Relaxed surfaces of BaNi2PAs (I4mm)

Miller indices refer to the conventional cell with roughly a = 4.0 Å, c = 11.9 Å. A slab's termination, or an adsorbate's site, needn't be the most stable one. Unless it was free, the lattice is the bulk crystal's, which may come from another functional.

A (001) slab (4 As, 4 Ba, 8 Ni and 4 P atoms), relaxed in r2SCAN with the first 6 atoms held:
20
Lattice="5.6329 0 0 0 5.6329 0 0 0 27.8947" pbc="T T F"
P 0 0 12.038
P 2.816 2.816 12.038
Ba 2.816 0 13.947
Ba 0 2.816 13.947
As 0 0 15.855
As 2.816 2.816 15.855
Ba 0 0 8.296
As 2.816 0 9.786
As 0 2.816 9.786
Ni 1.408 1.408 11.034
Ni 4.225 1.408 11.034
Ni 1.408 4.225 11.034
Ni 4.225 4.225 11.034
Ni 1.402 1.402 17.081
Ni 4.231 1.402 17.081
Ni 1.402 4.231 17.081
Ni 4.231 4.231 17.081
P 2.816 0 18.107
P 0 2.816 18.107
Ba 2.816 2.816 19.65

A (001) slab (4 As, 4 Ba, 8 Ni and 4 P atoms), relaxed in r2SCAN with the first 11 atoms held:
20
Lattice="5.6329 0 0 0 5.6329 0 0 0 27.8947" pbc="T T F"
Ba 0 0 7.046
As 2.816 0 8.536
As 0 2.816 8.536
Ni 1.408 1.408 9.784
Ni 4.225 1.408 9.784
Ni 1.408 4.225 9.784
Ni 4.225 4.225 9.784
P 0 0 10.788
P 2.816 2.816 10.788
Ba 2.816 0 12.697
Ba 0 2.816 12.697
As 0 0 14.51
As 2.816 2.816 14.729
Ni 1.368 1.368 15.844
Ni 4.265 1.368 15.844
Ni 1.368 4.265 15.844
Ni 4.265 4.265 15.844
P 2.816 0 16.864
P 0 2.816 16.864
Ba 2.816 2.816 18.376

A (001) slab with H added as an adsorbate (8 As, 8 Ba, 1 H, 16 Ni and 8 P atoms), relaxed in r2SCAN with the first 22 atoms held:
41
Lattice="5.6329 5.6329 0 -5.6329 5.6329 0 0 0 27.8947" pbc="T T F"
Ba 0 0 7.046
Ba 0 5.633 7.046
As 0 2.816 8.536
As -2.816 5.633 8.536
As 2.816 5.633 8.536
As 0 8.449 8.536
Ni -1.408 1.408 9.784
Ni 1.408 1.408 9.784
Ni -4.225 4.225 9.784
Ni -1.408 4.225 9.784
Ni 1.408 4.225 9.784
Ni 4.225 4.225 9.784
Ni -1.408 7.041 9.784
Ni 1.408 7.041 9.784
P 0 0 10.788
P -2.816 2.816 10.788
P 2.816 2.816 10.788
P 0 5.633 10.788
Ba 0 2.816 12.697
Ba -2.816 5.633 12.697
Ba 2.816 5.633 12.697
Ba 0 8.449 12.697
As 0 5.764 14.572
As 0 11.134 14.572
As -2.78 2.816 14.687
As 2.78 2.816 14.686
Ni -1.405 4.365 15.771
Ni 1.403 4.361 15.77
Ni -4.23 6.904 15.77
Ni 4.228 6.901 15.771
Ni -1.428 7.073 15.919
Ni 1.428 7.072 15.919
Ni -1.428 9.826 15.919
Ni 1.428 9.826 15.919
P -0.003 2.816 16.498
P -2.818 5.634 16.949
P 2.815 5.632 16.949
P 0 8.449 16.892
Ba -2.352 2.816 18.572
Ba 2.347 2.816 18.572
H -0.002 2.816 19.825

A (001) slab with H added as an adsorbate (8 As, 8 Ba, 1 H, 16 Ni and 8 P atoms), relaxed in r2SCAN with the first 22 atoms held:
41
Lattice="5.6329 5.6329 0 -5.6329 5.6329 0 0 0 27.8947" pbc="T T F"
Ba -2.816 2.816 6.994
Ba 2.816 2.816 6.994
P 0 2.816 8.538
P -2.816 5.633 8.538
P 2.816 5.633 8.538
P 0 8.449 8.538
Ni -1.402 1.402 9.563
Ni 1.402 1.402 9.563
Ni -4.231 4.231 9.563
Ni -1.402 4.231 9.563
Ni 1.402 4.231 9.563
Ni 4.231 4.231 9.563
Ni -1.402 7.034 9.563
Ni 1.402 7.034 9.563
As 0 0 10.79
As -2.816 2.816 10.79
As 2.816 2.816 10.79
As 0 5.633 10.79
Ba 0 2.816 12.697
Ba -2.816 5.633 12.697
Ba 2.816 5.633 12.697
Ba 0 8.449 12.697
P -2.642 8.449 14.613
P 2.642 8.449 14.613
P 0 0.103 14.664
P 0 5.53 14.664
Ni -1.622 4.273 15.54
Ni 1.622 4.273 15.54
Ni -4.011 6.992 15.54
Ni 4.011 6.992 15.54
Ni -4.281 4.307 15.691
Ni 4.281 4.307 15.691
Ni -1.352 6.959 15.691
Ni 1.352 6.959 15.691
As 0 2.816 16.359
As 0 8.449 16.88
As -2.816 5.633 17.014
As 2.816 5.633 17.014
Ba 0 0.463 18.507
Ba 0 5.169 18.507
H 0 2.816 19.729

A (001) slab with H added as an adsorbate (8 As, 8 Ba, 1 H, 16 Ni and 8 P atoms), relaxed in r2SCAN with the first 22 atoms held:
41
Lattice="5.6329 5.6329 0 -5.6329 5.6329 0 0 0 27.8947" pbc="T T F"
Ba 0 0 7.046
Ba 0 5.633 7.046
As 0 2.816 8.536
As -2.816 5.633 8.536
As 2.816 5.633 8.536
As 0 8.449 8.536
Ni -1.408 1.408 9.784
Ni 1.408 1.408 9.784
Ni -4.225 4.225 9.784
Ni -1.408 4.225 9.784
Ni 1.408 4.225 9.784
Ni 4.225 4.225 9.784
Ni -1.408 7.041 9.784
Ni 1.408 7.041 9.784
P 0 0 10.788
P -2.816 2.816 10.788
P 2.816 2.816 10.788
P 0 5.633 10.788
Ba 0 2.816 12.697
Ba -2.816 5.633 12.697
Ba 2.816 5.633 12.697
Ba 0 8.449 12.697
As 0 0.011 14.528
As 0 5.622 14.528
As -2.807 8.449 14.688
As 2.807 8.449 14.688
Ni -1.379 1.385 15.847
Ni 1.379 1.385 15.847
Ni -1.379 4.248 15.847
Ni 1.379 4.248 15.847
Ni -4.256 4.261 15.845
Ni 4.256 4.261 15.845
Ni -1.377 7.005 15.845
Ni 1.377 7.005 15.845
P -2.816 5.633 16.848
P 2.816 5.633 16.848
P 0 2.816 16.87
P 0 8.449 16.855
H 0 2.816 18.407
Ba -2.782 8.449 18.393
Ba 2.782 8.449 18.393

A (001) slab (8 As, 8 Ba, 16 Ni and 8 P atoms), relaxed in r2SCAN with the first 22 atoms held:
40
Lattice="5.6329 5.6329 0 -5.6329 5.6329 0 0 0 27.8947" pbc="T T F"
Ba -2.816 2.816 6.994
Ba 2.816 2.816 6.994
P 0 2.816 8.538
P -2.816 5.633 8.538
P 2.816 5.633 8.538
P 0 8.449 8.538
Ni -1.402 1.402 9.563
Ni 1.402 1.402 9.563
Ni -4.231 4.231 9.563
Ni -1.402 4.231 9.563
Ni 1.402 4.231 9.563
Ni 4.231 4.231 9.563
Ni -1.402 7.034 9.563
Ni 1.402 7.034 9.563
As 0 0 10.79
As -2.816 2.816 10.79
As 2.816 2.816 10.79
As 0 5.633 10.79
Ba 0 2.816 12.697
Ba -2.816 5.633 12.697
Ba 2.816 5.633 12.697
Ba 0 8.449 12.697
P 2.816 2.822 14.576
P -5.628 5.633 14.638
P -0.005 5.633 14.638
P 2.816 8.444 14.576
Ni -1.41 1.412 15.609
Ni 1.414 1.42 15.607
Ni -1.414 4.213 15.607
Ni 1.41 4.221 15.609
Ni 1.41 7.044 15.609
Ni -1.414 7.053 15.607
Ni 1.414 9.846 15.607
Ni -1.41 9.854 15.609
As -2.816 5.633 16.845
As 0 2.816 16.859
As 2.817 5.633 16.854
As 0 8.449 16.859
Ba -5.629 5.633 18.348
Ba -0.004 5.633 18.348

A (001) slab with CO added as an adsorbate (8 As, 8 Ba, 1 C, 16 Ni, 1 O and 8 P atoms), relaxed in r2SCAN with the first 22 atoms held:
42
Lattice="5.6329 5.6329 0 -5.6329 5.6329 0 0 0 27.8947" pbc="T T F"
Ba 0 0 7.046
Ba 0 5.633 7.046
As 0 2.816 8.536
As -2.816 5.633 8.536
As 2.816 5.633 8.536
As 0 8.449 8.536
Ni -1.408 1.408 9.784
Ni 1.408 1.408 9.784
Ni -4.225 4.225 9.784
Ni -1.408 4.225 9.784
Ni 1.408 4.225 9.784
Ni 4.225 4.225 9.784
Ni -1.408 7.041 9.784
Ni 1.408 7.041 9.784
P 0 0 10.788
P -2.816 2.816 10.788
P 2.816 2.816 10.788
P 0 5.633 10.788
Ba 0 2.816 12.697
Ba -2.816 5.633 12.697
Ba 2.816 5.633 12.697
Ba 0 8.449 12.697
As -0.047 5.587 14.481
As -5.468 5.796 14.643
As 2.793 8.426 14.56
As 2.871 2.87 14.897
Ni 1.358 6.995 15.707
Ni -1.447 4.187 15.848
Ni 1.187 4.166 15.826
Ni -1.465 6.822 15.829
Ni 4.126 6.987 15.767
Ni 1.354 9.759 15.769
Ni 4.408 4.408 15.857
P 2.707 5.549 16.719
P -0.084 8.343 16.727
P -0.061 2.692 16.83
P -2.94 5.573 16.831
Ni 0.435 0.436 17.162
Ba 2.775 2.779 18.288
Ba 2.723 8.352 18.341
C 5.452 5.467 18.677
O 4.979 5.025 19.661

A (001) slab (8 As, 8 Ba, 16 Ni and 8 P atoms), relaxed in r2SCAN with the first 22 atoms held:
40
Lattice="5.6329 5.6329 0 -5.6329 5.6329 0 0 0 27.8947" pbc="T T F"
Ba 0 0 7.046
Ba 0 5.633 7.046
As 0 2.816 8.536
As -2.816 5.633 8.536
As 2.816 5.633 8.536
As 0 8.449 8.536
Ni -1.408 1.408 9.784
Ni 1.408 1.408 9.784
Ni -4.225 4.225 9.784
Ni -1.408 4.225 9.784
Ni 1.408 4.225 9.784
Ni 4.225 4.225 9.784
Ni -1.408 7.041 9.784
Ni 1.408 7.041 9.784
P 0 0 10.788
P -2.816 2.816 10.788
P 2.816 2.816 10.788
P 0 5.633 10.788
Ba 0 2.816 12.697
Ba -2.816 5.633 12.697
Ba 2.816 5.633 12.697
Ba 0 8.449 12.697
As 0.071 0.071 14.499
As -0.028 5.605 14.465
As 2.795 8.428 14.547
As 2.931 2.931 14.979
Ni -1.433 4.2 15.82
Ni 1.369 7.002 15.779
Ni 4.098 7.004 15.777
Ni 1.371 9.731 15.777
Ni 1.222 4.265 15.897
Ni 4.447 4.447 15.945
Ni -1.368 6.854 15.897
Ni 0.662 0.661 16.666
P -0.028 2.716 16.832
P -2.916 5.605 16.832
P 2.761 5.585 16.849
P -0.048 8.394 16.85
Ba 2.775 2.775 18.312
Ba 2.771 8.404 18.361
